Relaxed structures: P63/mmc BN(0001) on P-3m1 Mg3Sb2(01-11)

14 cells of BN(0001) on 2 of Mg3Sb2(01-11), with [10-10] along [1-213]; the film is strained by +1.4% and −2.7% in the plane and +0.1% along its normal. The learned potential PET-MAD placed the film on the substrate, for up to three pairs of terminations. DFT then relaxed up to 6 Å on each side of the interface, with the rest of the substrate held and the rest of the film rigid, and the same atoms of each slab alone.

The interface (84 B, 42 Mg, 84 N and 28 Sb atoms), relaxed in r2SCAN+rVV10:
238
Lattice="-2.2795 8.2143 0 -9.1181 0 0 0 0 57.6" pbc="T T F"
Sb -6.843 5.274 6.812
Sb -2.284 5.274 6.812
Mg -9.124 5.576 8.291
Mg -4.565 5.576 8.291
Mg -6.845 7.616 8.408
Mg -2.286 7.616 8.408
Mg -6.841 3.302 8.863
Mg -2.282 3.302 8.863
Sb -6.846 0.431 9.698
Sb -2.287 0.431 9.698
Sb -9.121 3.896 10.605
Sb -4.562 3.896 10.605
Mg -9.116 6.615 11.715
Mg -4.557 6.615 11.715
Mg -9.105 1.242 11.913
Mg -4.546 1.242 11.913
Mg -6.84 4.254 12.158
Mg -2.281 4.254 12.158
Sb -6.839 6.788 13.445
Sb -2.28 6.788 13.445
Sb -6.839 2.078 13.865
Sb -2.28 2.078 13.865
Mg -6.839 4.641 15.27
Mg -2.28 4.641 15.27
Mg -9.118 7.591 15.386
Mg -4.559 7.591 15.386
Mg -9.118 2.327 15.502
Mg -4.559 2.327 15.502
Sb -9.118 4.89 16.907
Sb -4.559 4.89 16.907
Sb -9.118 0.18 17.327
Sb -4.559 0.18 17.327
Mg -9.118 2.743 18.732
Mg -4.559 2.743 18.732
Mg -6.839 5.693 18.848
Mg -2.28 5.693 18.848
Mg -6.839 0.429 18.964
Mg -2.28 0.429 18.964
Sb -6.839 2.992 20.369
Sb -2.28 2.992 20.369
Sb -9.118 6.496 20.789
Sb -4.559 6.496 20.789
Mg -6.839 0.845 22.194
Mg -2.279 0.845 22.194
Mg -9.118 3.796 22.31
Mg -4.559 3.796 22.31
Mg -6.839 6.746 22.427
Mg -2.28 6.746 22.427
Sb -9.118 1.094 23.831
Sb -4.559 1.094 23.831
Sb -6.839 4.599 24.252
Sb -2.28 4.599 24.252
Mg -6.85 7.134 25.541
Mg -2.289 7.134 25.541
Mg -6.832 1.91 25.802
Mg -2.273 1.908 25.794
Mg -9.121 4.751 25.983
Mg -4.563 4.752 25.981
Sb -9.131 7.465 27.095
Sb -4.572 7.465 27.093
Sb -9.124 2.737 28.005
Sb -4.566 2.741 28.005
Mg -6.848 8.083 28.817
Mg -2.291 8.079 28.819
Mg -6.849 3.777 29.298
Mg -2.287 3.77 29.303
Mg -9.127 5.814 29.432
Mg -4.569 5.809 29.427
Sb -6.845 6.121 30.868
Sb -2.289 6.113 30.869
N -7.465 1.062 34.148
N -5.023 1.649 34.127
B -6.423 2.039 34.149
N -2.581 2.238 34.116
N -9.256 2.825 34.138
B -4.631 0.276 34.21
N -0.789 0.476 34.187
B -2.188 0.864 34.171
B -8.865 1.451 34.152
B -3.982 2.627 34.15
B -1.539 3.214 34.178
N -6.814 3.413 34.187
B -8.215 3.802 34.212
N -4.372 3.999 34.218
N -5.51 8.105 34.231
B -5.772 4.388 34.261
N -1.929 4.582 34.282
B -3.328 4.974 34.288
N -8.606 5.171 34.307
B -10.005 5.559 34.316
B -7.562 6.146 34.327
N -3.721 6.345 34.343
B -5.121 6.733 34.32
N -10.395 6.933 34.327
B -2.678 7.318 34.287
N -7.954 7.52 34.289
B -9.354 7.905 34.254
N -6.162 5.757 34.363
N -4.653 0.249 37.544
B -0.811 0.449 37.542
N -2.21 0.838 37.534
B -7.487 1.035 37.533
N -8.887 1.424 37.527
B -5.044 1.621 37.53
N -6.444 2.01 37.523
B -2.603 2.209 37.528
N -4.003 2.597 37.524
B -9.277 2.796 37.529
N -1.559 3.183 37.529
B -6.835 3.382 37.532
N -8.235 3.771 37.535
B -4.393 3.969 37.54
N -5.793 4.356 37.545
B -1.951 4.556 37.546
B -5.533 8.077 37.548
N -3.351 4.944 37.554
B -8.627 5.144 37.553
N -10.027 5.53 37.56
B -6.183 5.73 37.557
N -7.583 6.117 37.564
B -3.742 6.317 37.56
N -5.141 6.705 37.564
B -10.417 6.902 37.557
N -2.699 7.291 37.56
B -7.976 7.489 37.555
N -9.375 7.878 37.553
B -4.724 0.269 40.779
N -0.882 0.468 40.78
B -2.282 0.856 40.779
N -7.557 1.055 40.78
B -8.957 1.443 40.779
N -5.115 1.641 40.78
B -6.515 2.03 40.779
N -2.673 2.228 40.78
B -4.073 2.616 40.779
N -9.348 2.815 40.78
B -1.63 3.203 40.779
N -6.906 3.402 40.78
B -8.306 3.79 40.779
N -4.464 3.988 40.78
B -5.864 4.376 40.779
N -2.022 4.575 40.78
B -3.421 4.963 40.779
N -8.697 5.162 40.78
B -10.097 5.55 40.779
N -6.255 5.748 40.78
B -7.655 6.137 40.779
N -3.812 6.335 40.78
B -5.213 6.723 40.779
N -10.488 6.922 40.78
B -2.77 7.31 40.779
N -8.046 7.509 40.78
B -9.446 7.897 40.779
N -5.604 8.095 40.78
N -4.724 0.267 44.019
B -0.882 0.466 44.019
N -2.281 0.854 44.019
B -7.557 1.053 44.019
N -8.957 1.441 44.019
B -5.115 1.64 44.019
N -6.515 2.027 44.019
B -2.673 2.226 44.019
N -4.073 2.614 44.019
B -9.348 2.813 44.019
N -1.63 3.201 44.019
B -6.906 3.4 44.019
N -8.306 3.788 44.019
B -4.464 3.986 44.019
N -5.864 4.374 44.019
B -2.021 4.573 44.019
N -3.421 4.961 44.019
B -8.697 5.16 44.019
N -10.097 5.548 44.019
B -6.255 5.747 44.019
N -7.655 6.135 44.019
B -3.812 6.333 44.019
N -5.212 6.721 44.019
B -10.488 6.92 44.019
N -2.77 7.308 44.019
B -8.046 7.507 44.019
N -9.446 7.895 44.019
B -5.604 8.094 44.019
B -4.736 0.268 47.354
N -0.894 0.466 47.355
B -2.294 0.855 47.354
N -7.57 1.053 47.355
B -8.97 1.441 47.354
N -5.127 1.64 47.355
B -6.527 2.028 47.354
N -2.685 2.226 47.355
B -4.085 2.615 47.354
N -9.361 2.813 47.355
B -1.643 3.201 47.354
N -6.918 3.4 47.355
B -8.318 3.788 47.354
N -4.476 3.986 47.355
B -5.876 4.375 47.354
N -2.034 4.573 47.355
B -3.434 4.962 47.354
N -8.709 5.16 47.355
B -10.109 5.548 47.354
N -6.267 5.747 47.355
B -7.667 6.135 47.354
N -3.825 6.333 47.355
B -5.225 6.722 47.354
N -10.501 6.92 47.355
B -2.782 7.309 47.354
N -8.058 7.507 47.355
B -9.458 7.895 47.354
N -5.616 8.094 47.355
N -4.701 0.261 50.682
B -0.858 0.459 50.683
N -2.259 0.847 50.682
B -7.534 1.046 50.683
N -8.934 1.434 50.682
B -5.092 1.633 50.683
N -6.492 2.021 50.682
B -2.649 2.22 50.683
N -4.05 2.607 50.682
B -9.325 2.806 50.683
N -1.607 3.194 50.682
B -6.883 3.393 50.683
N -8.283 3.781 50.682
B -4.44 3.98 50.683
N -5.841 4.368 50.682
B -1.998 4.566 50.683
N -3.398 4.954 50.682
B -8.674 5.153 50.683
N -10.074 5.541 50.682
B -6.231 5.74 50.683
N -7.632 6.128 50.682
B -3.789 6.327 50.683
N -5.189 6.715 50.682
B -10.465 6.913 50.683
N -2.747 7.301 50.682
B -8.023 7.5 50.683
N -9.423 7.888 50.682
B -5.58 8.087 50.683

The strained slab of P63/mmc BN(0001) alone (84 B and 84 N atoms), relaxed in r2SCAN+rVV10:
168
Lattice="-2.2795 8.2143 0 -9.1181 0 0 0 0 30.24" pbc="T T F"
B -4.702 0.251 6.838
N -0.86 0.449 6.838
B -2.26 0.838 6.838
N -7.535 1.036 6.838
B -8.935 1.424 6.837
N -5.093 1.623 6.838
B -6.493 2.011 6.838
N -2.651 2.21 6.838
B -4.051 2.598 6.838
N -9.327 2.796 6.838
B -1.609 3.184 6.838
N -6.885 3.383 6.838
B -8.284 3.771 6.838
N -4.442 3.97 6.838
B -5.842 4.358 6.837
N -2 4.556 6.838
B -3.4 4.944 6.837
N -8.676 5.143 6.838
B -10.075 5.531 6.838
N -6.233 5.73 6.838
B -7.633 6.118 6.837
N -3.791 6.317 6.838
B -5.19 6.705 6.838
N -10.467 6.904 6.839
B -2.748 7.292 6.838
N -8.024 7.49 6.838
B -9.424 7.878 6.838
N -5.582 8.077 6.838
N -4.685 0.23 10.157
B -0.843 0.429 10.157
N -2.243 0.817 10.157
B -7.519 1.016 10.157
N -8.919 1.404 10.157
B -5.077 1.603 10.157
N -6.477 1.991 10.157
B -2.634 2.189 10.157
N -4.034 2.577 10.157
B -9.31 2.776 10.157
N -1.592 3.164 10.157
B -6.868 3.363 10.157
N -8.268 3.751 10.157
B -4.425 3.949 10.157
N -5.825 4.337 10.157
B -1.983 4.537 10.157
N -3.383 4.924 10.157
B -8.659 5.124 10.157
N -10.058 5.511 10.157
B -6.216 5.71 10.157
N -7.615 6.098 10.157
B -3.774 6.296 10.157
N -5.174 6.684 10.157
B -10.45 6.883 10.157
N -2.732 7.271 10.157
B -8.007 7.47 10.157
N -9.407 7.858 10.157
B -5.565 8.057 10.157
B -4.689 0.248 13.499
N -0.846 0.446 13.499
B -2.246 0.834 13.499
N -7.522 1.033 13.499
B -8.922 1.421 13.499
N -5.08 1.62 13.499
B -6.48 2.008 13.499
N -2.637 2.206 13.499
B -4.037 2.595 13.499
N -9.313 2.793 13.499
B -1.595 3.181 13.499
N -6.871 3.38 13.499
B -8.271 3.768 13.499
N -4.428 3.966 13.499
B -5.828 4.355 13.499
N -1.986 4.553 13.499
B -3.386 4.941 13.499
N -8.662 5.14 13.499
B -10.062 5.528 13.499
N -6.219 5.727 13.499
B -7.619 6.115 13.499
N -3.777 6.314 13.499
B -5.177 6.702 13.499
N -10.453 6.9 13.499
B -2.735 7.288 13.499
N -8.011 7.487 13.499
B -9.411 7.875 13.499
N -5.568 8.074 13.499
N -4.689 0.245 16.738
B -0.846 0.444 16.738
N -2.246 0.832 16.738
B -7.522 1.031 16.738
N -8.922 1.419 16.738
B -5.08 1.618 16.738
N -6.479 2.006 16.738
B -2.637 2.204 16.738
N -4.037 2.592 16.738
B -9.313 2.791 16.738
N -1.595 3.179 16.738
B -6.871 3.378 16.738
N -8.271 3.766 16.738
B -4.428 3.965 16.738
N -5.828 4.353 16.738
B -1.986 4.551 16.738
N -3.386 4.939 16.738
B -8.662 5.138 16.738
N -10.062 5.526 16.738
B -6.219 5.725 16.738
N -7.619 6.113 16.738
B -3.777 6.312 16.738
N -5.177 6.699 16.738
B -10.453 6.898 16.738
N -2.735 7.286 16.738
B -8.011 7.485 16.738
N -9.41 7.873 16.738
B -5.568 8.072 16.738
B -4.701 0.246 20.074
N -0.859 0.444 20.074
B -2.258 0.833 20.074
N -7.534 1.031 20.074
B -8.934 1.419 20.074
N -5.092 1.618 20.074
B -6.492 2.006 20.074
N -2.65 2.204 20.074
B -4.05 2.593 20.074
N -9.325 2.791 20.074
B -1.607 3.18 20.074
N -6.883 3.378 20.074
B -8.283 3.766 20.074
N -4.441 3.965 20.074
B -5.84 4.353 20.074
N -1.998 4.551 20.074
B -3.398 4.94 20.074
N -8.674 5.138 20.074
B -10.074 5.527 20.074
N -6.232 5.725 20.074
B -7.632 6.113 20.074
N -3.789 6.312 20.074
B -5.189 6.7 20.074
N -10.465 6.898 20.074
B -2.747 7.287 20.074
N -8.023 7.485 20.074
B -9.423 7.873 20.074
N -5.58 8.072 20.074
N -4.665 0.239 23.401
B -0.823 0.437 23.403
N -2.223 0.825 23.401
B -7.499 1.024 23.403
N -8.899 1.412 23.401
B -5.056 1.611 23.403
N -6.457 1.999 23.401
B -2.614 2.198 23.403
N -4.014 2.586 23.401
B -9.29 2.784 23.403
N -1.572 3.172 23.401
B -6.847 3.371 23.403
N -8.248 3.759 23.401
B -4.405 3.958 23.403
N -5.805 4.346 23.401
B -1.963 4.545 23.403
N -3.363 4.933 23.401
B -8.638 5.131 23.403
N -10.039 5.519 23.401
B -6.196 5.718 23.403
N -7.596 6.106 23.401
B -3.754 6.305 23.403
N -5.154 6.693 23.401
B -10.43 6.892 23.403
N -2.712 7.28 23.401
B -7.987 7.478 23.403
N -9.387 7.866 23.401
B -5.545 8.065 23.403
